Relaxed structures from a DFT study of Ir on Au's site at the intrinsic stacking fault on (111) in Au (Fm-3m)

They can include metastable forms, forms that only their symmetry keeps from distorting, and reference structures, such as a clean host or a free molecule. Many lattices were held, and may come from another functional. Learned potentials proposed many of the starting structures, and made any amorphous part.

A periodic cell with the fault and a point defect at one site (131 Au and 1 Ir atoms), relaxed in r2SCAN:
132
Lattice="8.7537 -5.054 0 0 10.108 0 0 0 26.2549" pbc="T T T"
Au 5.836 -3.369 2.366
Au 1.459 -0.842 2.367
Au 4.377 -0.842 2.367
Au 7.294 -0.842 2.366
Au 0 1.684 2.367
Au 2.918 1.684 2.367
Au 5.836 1.685 2.366
Au 1.459 4.211 2.367
Au 4.377 4.212 2.366
Au 7.295 4.212 2.367
Au 0 6.738 2.366
Au 2.918 6.738 2.366
Au 7.295 0.842 4.75
Au 4.377 5.896 4.75
Au 7.296 -4.212 4.752
Au 2.918 -1.683 4.752
Au 5.842 -1.688 4.754
Au 1.459 0.842 4.754
Au 4.376 0.842 4.752
Au 0.001 3.369 4.752
Au 2.917 3.369 4.752
Au 5.83 3.366 4.754
Au 1.459 5.904 4.754
Au 0 8.425 4.752
Au 4.382 -2.53 7.13
Au 2.919 -0.001 7.14
Au 5.841 -0.003 7.13
Au 1.459 2.529 7.14
Au 7.29 2.524 7.13
Au 0 5.059 7.13
Au 2.918 5.059 7.13
Au 5.831 5.051 7.13
Au 8.752 5.053 7.14
Au 7.309 -2.535 7.155
Au 4.362 2.519 7.155
Au 1.459 7.598 7.155
Au 4.401 -0.856 9.501
Au 1.459 -0.818 9.541
Au 7.31 -0.846 9.521
Au 0.021 1.673 9.541
Au 2.897 1.673 9.541
Au 5.825 1.673 9.521
Au 8.749 1.699 9.521
Au 1.459 4.239 9.501
Au 4.362 4.208 9.521
Au 7.271 4.198 9.501
Au 5.846 6.727 9.521
Au 2.922 6.753 9.521
Au 7.335 -4.219 11.902
Au 5.839 -1.686 11.902
Au 2.904 -1.646 11.902
Ir 1.459 0.842 11.889
Au 4.336 0.835 11.902
Au 7.295 0.842 11.904
Au 0.026 3.338 11.902
Au 2.892 3.338 11.902
Au 5.833 3.367 11.902
Au 1.459 5.9 11.902
Au 4.377 5.896 11.904
Au 0.014 8.462 11.902
Au 4.405 -0.858 14.314
Au 1.459 -0.81 14.272
Au 7.31 -0.849 14.301
Au 0.028 1.669 14.272
Au 2.89 1.669 14.272
Au 5.822 1.675 14.301
Au 8.752 1.701 14.301
Au 1.459 4.244 14.314
Au 4.362 4.205 14.301
Au 7.267 4.196 14.314
Au 5.849 6.729 14.301
Au 2.92 6.755 14.301
Au 7.3 -4.205 16.686
Au 5.833 -1.683 16.7
Au 8.751 -1.692 16.686
Au 1.459 0.842 16.692
Au 4.372 0.849 16.686
Au 7.295 0.842 16.693
Au 2.921 3.362 16.686
Au 5.839 3.371 16.7
Au 1.459 5.893 16.7
Au 4.377 5.896 16.693
Au 0.008 8.424 16.686
Au 2.91 8.424 16.686
Au 4.376 -2.527 19.077
Au 7.295 -2.527 19.079
Au -0.001 0 19.074
Au 2.919 0 19.074
Au 5.835 0.001 19.077
Au 1.459 2.528 19.074
Au 4.377 2.527 19.079
Au 7.296 2.527 19.077
Au 0 5.053 19.077
Au 2.918 5.053 19.077
Au 5.837 5.055 19.077
Au 1.459 7.581 19.079
Au 1.459 -0.843 21.461
Au 4.375 -0.842 21.462
Au 7.295 -0.841 21.463
Au 0 1.685 21.461
Au 2.918 1.685 21.461
Au 5.836 1.684 21.463
Au 8.753 1.684 21.463
Au 1.459 4.21 21.462
Au 4.377 4.213 21.463
Au 7.296 4.212 21.462
Au 2.919 6.738 21.463
Au 5.835 6.738 21.463
Au 7.296 -4.211 23.849
Au 2.917 -1.684 23.849
Au 5.836 -1.685 23.847
Au 1.459 0.842 23.848
Au 4.376 0.843 23.849
Au 0 3.368 23.849
Au 2.918 3.368 23.849
Au 5.836 3.369 23.847
Au 1.459 5.896 23.847
Au 0.001 8.424 23.849
Au 7.295 0.842 23.851
Au 4.377 5.896 23.851
Au 4.378 -2.527 26.234
Au 7.295 -2.527 26.235
Au 0 0 26.235
Au 2.918 0 26.235
Au 5.836 -0.001 26.234
Au 1.459 2.527 26.235
Au 4.376 2.527 26.235
Au 7.294 2.527 26.234
Au 0.001 5.055 26.234
Au 2.917 5.055 26.234
Au 5.836 5.053 26.234
Au 1.459 7.581 26.235

A periodic cell with the fault and a point defect at one site (131 Au and 1 Ir atoms), relaxed in r2SCAN:
132
Lattice="8.7537 -5.054 0 0 10.108 0 0 0 26.2549" pbc="T T T"
Au 5.836 -3.369 2.366
Au 1.46 -0.841 2.371
Au 4.376 -0.841 2.371
Au 7.301 -0.846 2.372
Au 0.002 1.684 2.371
Au 2.918 1.685 2.375
Au 5.834 1.684 2.371
Au 1.46 4.21 2.371
Au 4.376 4.21 2.371
Au 7.289 4.208 2.372
Au 0 6.739 2.366
Au 2.918 6.745 2.372
Au 5.841 -1.688 4.747
Au 7.3 0.84 4.747
Au 8.749 3.366 4.747
Au 1.458 5.902 4.747
Au 4.377 5.902 4.747
Au 7.289 5.894 4.747
Au 2.918 -1.668 4.773
Au 1.458 0.842 4.762
Au 4.378 0.842 4.762
Au 0.015 3.361 4.773
Au 2.918 3.371 4.762
Au 5.821 3.361 4.773
Au 4.383 -2.511 7.14
Au 7.306 -2.54 7.14
Au 5.862 -0.015 7.118
Au 7.284 2.514 7.14
Au 8.728 5.039 7.118
Au 0.017 5.051 7.14
Au 2.918 5.084 7.118
Au 5.819 5.051 7.14
Au 1.453 7.597 7.14
Au 2.918 0.024 7.163
Au 1.479 2.515 7.163
Au 4.356 2.515 7.163
Au 5.836 -3.369 9.511
Au 1.478 -0.809 9.509
Au 4.358 -0.809 9.509
Au 7.294 -0.842 9.509
Au 0.039 1.684 9.509
Ir 2.918 1.685 9.496
Au 5.797 1.684 9.509
Au 1.479 4.179 9.509
Au 4.357 4.179 9.509
Au 7.295 4.212 9.509
Au 0 6.739 9.511
Au 2.918 6.738 9.509
Au 7.309 -4.201 11.892
Au 5.819 -1.678 11.892
Au 8.725 -1.668 11.908
Au 1.488 0.859 11.861
Au 4.348 0.859 11.861
Au 7.281 0.853 11.892
Au 2.918 3.336 11.861
Au 5.865 3.386 11.908
Au 1.456 5.879 11.892
Au 4.38 5.879 11.892
Au 0.017 8.43 11.892
Au 2.918 8.39 11.908
Au 5.836 -3.369 14.3
Au 1.456 -0.835 14.291
Au 4.38 -0.835 14.291
Au 7.297 -0.843 14.305
Au 0.005 1.678 14.291
Au 2.918 1.685 14.298
Au 5.831 1.678 14.291
Au 1.467 4.21 14.291
Au 4.369 4.21 14.291
Au 7.293 4.211 14.305
Au 0 6.739 14.3
Au 2.918 6.741 14.305
Au 7.295 -4.212 16.696
Au 2.918 -1.683 16.689
Au 5.836 -1.685 16.696
Au 1.459 0.842 16.692
Au 4.377 0.842 16.692
Au 7.295 0.842 16.696
Au 0.001 3.369 16.689
Au 2.918 3.369 16.692
Au 5.835 3.369 16.689
Au 1.459 5.897 16.696
Au 4.377 5.897 16.696
Au 0 8.423 16.696
Au 4.377 -2.526 19.08
Au 7.296 -2.528 19.08
Au 0.001 0.001 19.079
Au 2.918 -0.001 19.077
Au 5.835 0.001 19.079
Au 1.458 2.527 19.077
Au 4.378 2.527 19.077
Au 7.294 2.526 19.08
Au 0.001 5.054 19.08
Au 2.918 5.053 19.079
Au 5.835 5.054 19.08
Au 1.459 7.582 19.08
Au 5.836 -3.369 21.467
Au 1.46 -0.841 21.466
Au 4.376 -0.841 21.466
Au 7.294 -0.842 21.463
Au 0.002 1.685 21.466
Au 2.918 1.685 21.463
Au 5.834 1.685 21.466
Au 1.46 4.21 21.466
Au 4.376 4.21 21.466
Au 7.295 4.212 21.463
Au 0 6.739 21.467
Au 2.918 6.738 21.463
Au 2.918 -1.685 23.852
Au 5.837 -1.684 23.851
Au 1.46 0.843 23.853
Au 4.376 0.843 23.853
Au 7.294 0.841 23.851
Au 0 3.369 23.852
Au 2.918 3.369 23.853
Au 5.836 3.369 23.852
Au 8.753 3.37 23.851
Au 1.46 5.897 23.851
Au 4.375 5.897 23.851
Au 7.295 5.895 23.851
Au 4.377 -2.527 26.238
Au 7.295 -2.527 26.238
Au 0 0 26.24
Au 2.918 0 26.24
Au 5.836 0 26.24
Au 1.459 2.527 26.24
Au 4.376 2.527 26.24
Au 7.295 2.527 26.238
Au 0 5.054 26.238
Au 2.918 5.054 26.24
Au 5.836 5.054 26.238
Au 1.459 7.581 26.238

A periodic cell with the fault and a point defect at one site (131 Au and 1 Ir atoms), relaxed in r2SCAN:
132
Lattice="8.7537 -5.054 0 0 10.108 0 0 0 26.2549" pbc="T T T"
Au 5.851 -3.378 2.39
Au 1.46 -0.843 2.38
Au 4.382 -0.845 2.365
Au 7.295 -0.837 2.365
Au 0 1.685 2.38
Au 2.903 1.676 2.39
Au 5.831 1.682 2.365
Au 1.459 4.217 2.365
Au 4.372 4.209 2.365
Au 7.294 4.211 2.38
Au 2.923 6.736 2.365
Au 0 6.756 2.39
Au 2.942 -1.699 4.736
Au 0 3.398 4.736
Au 5.811 3.355 4.736
Au 7.316 -4.224 4.783
Au 5.852 -1.688 4.756
Au 1.437 0.83 4.783
Au 4.366 0.83 4.756
Au 7.29 0.858 4.756
Au 2.902 3.366 4.756
Au 1.464 5.912 4.756
Au 4.387 5.884 4.756
Au 0 8.448 4.783
Au 7.314 -2.56 7.127
Au 4.377 -2.527 7.127
Ir 0 0 7.126
Au 2.88 0 7.127
Au 5.836 0 7.127
Au 1.44 2.494 7.127
Au 4.377 2.527 7.127
Au 7.314 2.56 7.127
Au 0 5.054 7.127
Au 2.918 5.054 7.127
Au 5.874 5.054 7.127
Au 1.44 7.614 7.127
Au 5.811 -3.355 9.518
Au 7.29 -0.858 9.497
Au 1.437 -0.829 9.471
Au 4.366 -0.83 9.497
Au 0 1.659 9.471
Au 2.943 1.699 9.518
Au 5.852 1.688 9.497
Au 1.464 4.196 9.497
Au 4.388 4.224 9.497
Au 7.317 4.225 9.471
Au 0 6.71 9.518
Au 2.902 6.742 9.497
Au 7.293 -4.211 11.886
Au 2.902 -1.676 11.872
Au 5.829 -1.682 11.899
Au 1.461 0.843 11.886
Au 4.382 0.847 11.899
Au 7.296 0.835 11.899
Au 0 3.351 11.872
Au 2.925 3.372 11.899
Au 5.852 3.378 11.872
Au 1.458 5.889 11.899
Au 4.371 5.901 11.899
Au 0 8.421 11.886
Au 5.836 -3.369 14.305
Au 1.458 -0.842 14.297
Au 4.376 -0.845 14.299
Au 7.298 -0.842 14.299
Au 0 1.683 14.297
Au 2.918 1.685 14.305
Au 5.834 1.687 14.299
Au 1.456 4.212 14.299
Au 4.378 4.209 14.299
Au 7.296 4.212 14.297
Au 0 6.739 14.305
Au 2.92 6.741 14.299
Au 7.295 -4.212 16.696
Au 2.917 -1.684 16.695
Au 5.837 -1.684 16.698
Au 1.459 0.842 16.696
Au 4.377 0.841 16.698
Au 7.294 0.843 16.698
Au 0 3.368 16.695
Au 2.917 3.37 16.698
Au 5.837 3.37 16.695
Au 1.46 5.897 16.698
Au 4.377 5.895 16.698
Au 0 8.423 16.696
Au 4.377 -2.527 19.081
Au 7.296 -2.528 19.083
Au 0 0 19.082
Au 2.916 0 19.083
Au 5.836 0 19.084
Au 1.458 2.526 19.083
Au 4.377 2.527 19.081
Au 7.295 2.528 19.083
Au 0 5.054 19.081
Au 2.918 5.054 19.084
Au 5.837 5.054 19.083
Au 1.458 7.582 19.083
Au 5.836 -3.369 21.469
Au 1.458 -0.842 21.47
Au 4.377 -0.843 21.468
Au 7.296 -0.842 21.468
Au 0 1.684 21.47
Au 2.918 1.685 21.469
Au 5.835 1.686 21.468
Au 1.458 4.212 21.468
Au 4.377 4.21 21.468
Au 7.295 4.212 21.47
Au 0 6.739 21.469
Au 2.919 6.74 21.468
Au 7.295 -4.212 23.857
Au 2.918 -1.685 23.857
Au 5.836 -1.685 23.855
Au 1.458 0.842 23.857
Au 4.377 0.842 23.855
Au 7.295 0.843 23.855
Au 0 3.369 23.857
Au 2.918 3.369 23.855
Au 5.836 3.369 23.857
Au 1.459 5.897 23.855
Au 4.377 5.896 23.855
Au 0 8.424 23.857
Au 4.382 -2.53 26.244
Au 7.296 -2.528 26.243
Au 0 0 26.247
Au 2.916 0 26.243
Au 5.836 0 26.238
Au 1.458 2.526 26.243
Au 4.371 2.524 26.244
Au 7.295 2.529 26.243
Au 0 5.06 26.244
Au 2.918 5.054 26.238
Au 5.838 5.054 26.243
Au 1.458 7.583 26.243

A periodic cell with the fault and a point defect at one site (131 Au and 1 Ir atoms), relaxed in r2SCAN:
132
Lattice="8.7537 -5.054 0 0 10.108 0 0 0 26.2549" pbc="T T T"
Au 2.918 0.025 0.018
Au 1.481 2.514 0.018
Au 4.355 2.514 0.018
Au 5.836 -3.369 2.361
Au 1.478 -0.81 2.361
Au 4.358 -0.81 2.361
Au 7.295 -0.842 2.361
Au 0.038 1.685 2.361
Ir 2.918 1.685 2.362
Au 5.798 1.685 2.361
Au 1.478 4.179 2.361
Au 4.358 4.179 2.361
Au 7.295 4.212 2.361
Au 0 6.739 2.361
Au 2.918 6.739 2.361
Au 7.306 -4.199 4.732
Au 5.82 -1.681 4.732
Au 1.481 0.855 4.705
Au 4.355 0.855 4.705
Au 7.284 0.855 4.732
Au 2.918 3.344 4.705
Au 1.454 5.881 4.732
Au 4.382 5.881 4.732
Au 0.016 8.427 4.732
Au 8.729 -1.67 4.753
Au 5.861 3.384 4.753
Au 2.918 8.394 4.753
Au 7.29 -2.524 7.124
Au 0.015 0.009 7.098
Au 2.918 -0.001 7.108
Au 5.821 0.009 7.098
Au 8.749 0.003 7.124
Au 1.458 2.527 7.108
Au 4.378 2.527 7.108
Au 7.3 2.529 7.124
Au 2.918 5.037 7.098
Au 5.841 5.057 7.124
Au 1.459 7.575 7.124
Au 4.377 7.575 7.124
Au 5.836 -3.369 9.504
Au 1.46 -0.841 9.499
Au 4.376 -0.841 9.499
Au 7.289 -0.839 9.497
Au 0.002 1.685 9.499
Au 2.918 1.685 9.495
Au 5.834 1.685 9.499
Au 1.46 4.21 9.499
Au 4.376 4.21 9.499
Au 7.301 4.215 9.497
Au 0 6.739 9.504
Au 2.918 6.732 9.497
Au 2.918 -1.685 11.894
Au 5.837 -1.685 11.897
Au 1.46 0.843 11.896
Au 4.376 0.843 11.896
Au 7.295 0.841 11.897
Au 0 3.369 11.894
Au 2.918 3.368 11.896
Au 5.836 3.369 11.894
Au 8.753 3.369 11.897
Au 1.459 5.897 11.897
Au 4.376 5.897 11.897
Au 7.294 5.895 11.897
Au 5.836 -3.369 14.31
Au 1.46 -0.842 14.307
Au 4.375 -0.842 14.307
Au 7.293 -0.841 14.306
Au 0.001 1.686 14.307
Au 2.918 1.685 14.308
Au 5.835 1.686 14.307
Au 1.459 4.21 14.307
Au 4.377 4.21 14.307
Au 7.296 4.213 14.306
Au 0 6.739 14.31
Au 2.918 6.737 14.306
Au 7.295 -4.213 16.704
Au 2.918 -1.684 16.704
Au 5.837 -1.684 16.704
Au 1.459 0.843 16.705
Au 4.376 0.843 16.705
Au 7.294 0.841 16.704
Au 0 3.369 16.704
Au 2.918 3.369 16.705
Au 5.836 3.369 16.704
Au 1.46 5.896 16.704
Au 4.376 5.896 16.704
Au -0.001 8.424 16.704
Au 4.377 -2.527 19.089
Au 7.295 -2.527 19.089
Au 0 0 19.092
Au 2.918 0.001 19.092
Au 5.836 0 19.092
Au 1.459 2.527 19.092
Au 4.376 2.527 19.092
Au 7.295 2.527 19.089
Au 0 5.054 19.089
Au 2.918 5.054 19.092
Au 5.835 5.054 19.089
Au 1.459 7.581 19.089
Au 5.836 -3.369 21.473
Au 1.46 -0.841 21.478
Au 4.376 -0.841 21.478
Au 7.301 -0.846 21.478
Au 0.002 1.684 21.478
Au 2.918 1.685 21.482
Au 5.834 1.684 21.478
Au 1.46 4.21 21.478
Au 4.376 4.21 21.478
Au 7.289 4.208 21.478
Au 0 6.739 21.473
Au 2.918 6.746 21.478
Au 2.918 -1.667 23.88
Au 5.841 -1.688 23.853
Au 1.458 0.842 23.869
Au 4.378 0.842 23.869
Au 7.3 0.84 23.853
Au 0.015 3.361 23.88
Au 2.918 3.37 23.869
Au 5.821 3.361 23.88
Au 8.749 3.366 23.853
Au 1.459 5.902 23.853
Au 4.377 5.902 23.853
Au 7.289 5.894 23.853
Au 4.382 -2.511 26.246
Au 7.306 -2.54 26.246
Au 5.861 -0.015 26.224
Au 7.284 2.514 26.246
Au 8.728 5.039 26.224
Au 0.017 5.051 26.246
Au 2.918 5.084 26.224
Au 5.819 5.051 26.246
Au 1.454 7.597 26.246

A periodic cell with the fault and a point defect at one site (131 Au and 1 Ir atoms), relaxed in r2SCAN:
132
Lattice="8.7537 -5.054 0 0 10.108 0 0 0 26.2549" pbc="T T T"
Au 7.289 -0.858 2.349
Au 1.437 -0.83 2.322
Au 4.366 -0.829 2.349
Au 0 1.659 2.322
Au 5.853 1.688 2.349
Au 1.465 4.196 2.349
Au 4.388 4.225 2.349
Au 7.317 4.224 2.322
Au 2.901 6.742 2.349
Au 5.81 -3.354 2.371
Au 2.944 1.7 2.371
Au 0 6.709 2.371
Au 7.294 -4.211 4.725
Au 2.903 -1.676 4.715
Au 5.831 -1.681 4.741
Au 1.46 0.843 4.725
Au 4.382 0.845 4.741
Au 7.294 0.836 4.741
Au 0 3.352 4.715
Au 2.923 3.373 4.741
Au 5.851 3.378 4.715
Au 1.459 5.89 4.741
Au 4.371 5.899 4.741
Au 0 8.422 4.725
Au 4.371 -2.524 7.116
Au 7.295 -2.529 7.117
Au 0 0 7.113
Au 2.916 0 7.117
Au 5.836 0 7.122
Au 1.458 2.525 7.117
Au 4.383 2.53 7.116
Au 7.296 2.528 7.117
Au 0 5.047 7.116
Au 2.918 5.054 7.122
Au 5.838 5.054 7.117
Au 1.458 7.582 7.117
Au 5.836 -3.369 9.502
Au 1.458 -0.842 9.503
Au 4.377 -0.842 9.504
Au 7.295 -0.842 9.504
Au 0 1.684 9.503
Au 2.918 1.685 9.502
Au 5.836 1.685 9.504
Au 1.459 4.212 9.504
Au 4.377 4.212 9.504
Au 7.295 4.212 9.503
Au 0 6.739 9.502
Au 2.918 6.739 9.504
Au 7.295 -4.212 11.901
Au 2.918 -1.685 11.899
Au 5.835 -1.686 11.901
Au 1.458 0.842 11.901
Au 4.376 0.843 11.901
Au 7.296 0.842 11.901
Au 0 3.37 11.899
Au 2.918 3.368 11.901
Au 5.835 3.369 11.899
Au 1.458 5.896 11.901
Au 4.378 5.897 11.901
Au 0 8.424 11.901
Au 5.835 -3.369 14.312
Au 1.458 -0.842 14.311
Au 4.376 -0.843 14.311
Au 7.296 -0.842 14.311
Au 0 1.684 14.311
Au 2.918 1.685 14.312
Au 5.835 1.686 14.311
Au 1.458 4.212 14.311
Au 4.378 4.211 14.311
Au 7.295 4.212 14.311
Au 0 6.738 14.312
Au 2.918 6.74 14.311
Au 7.295 -4.212 16.708
Au 2.918 -1.685 16.709
Au 5.836 -1.685 16.707
Au 1.458 0.842 16.708
Au 4.377 0.842 16.707
Au 7.295 0.842 16.707
Au 0 3.369 16.709
Au 2.918 3.369 16.707
Au 5.836 3.369 16.709
Au 1.459 5.896 16.707
Au 4.377 5.896 16.707
Au 0 8.424 16.708
Au 4.383 -2.53 19.096
Au 7.296 -2.528 19.095
Au 0 0 19.099
Au 2.916 0 19.095
Au 5.836 0 19.09
Au 1.458 2.525 19.095
Au 4.371 2.524 19.096
Au 7.295 2.529 19.095
Au 0 5.061 19.096
Au 2.918 5.054 19.09
Au 5.838 5.054 19.095
Au 1.458 7.583 19.095
Au 5.851 -3.378 21.497
Au 1.46 -0.843 21.486
Au 4.382 -0.845 21.47
Au 7.294 -0.836 21.47
Au 0 1.686 21.486
Au 2.903 1.676 21.497
Au 5.831 1.681 21.47
Au 1.459 4.218 21.47
Au 4.371 4.209 21.47
Au 7.294 4.211 21.486
Au 2.923 6.735 21.47
Au 0 6.756 21.497
Au 2.944 -1.7 23.841
Au 0 3.399 23.841
Au 5.81 3.354 23.841
Au 7.317 -4.224 23.889
Au 5.853 -1.688 23.862
Au 1.437 0.83 23.889
Au 4.366 0.829 23.862
Au 7.289 0.858 23.862
Au 2.901 3.366 23.862
Au 1.465 5.912 23.862
Au 4.388 5.883 23.862
Au 0 8.449 23.889
Au 7.314 -2.56 26.233
Au 4.377 -2.527 26.233
Ir 0 0 26.233
Au 2.88 0 26.233
Au 5.836 0 26.233
Au 1.44 2.494 26.233
Au 4.377 2.527 26.233
Au 7.314 2.56 26.233
Au 0 5.054 26.233
Au 2.918 5.054 26.233
Au 5.874 5.054 26.233
Au 1.44 7.614 26.233
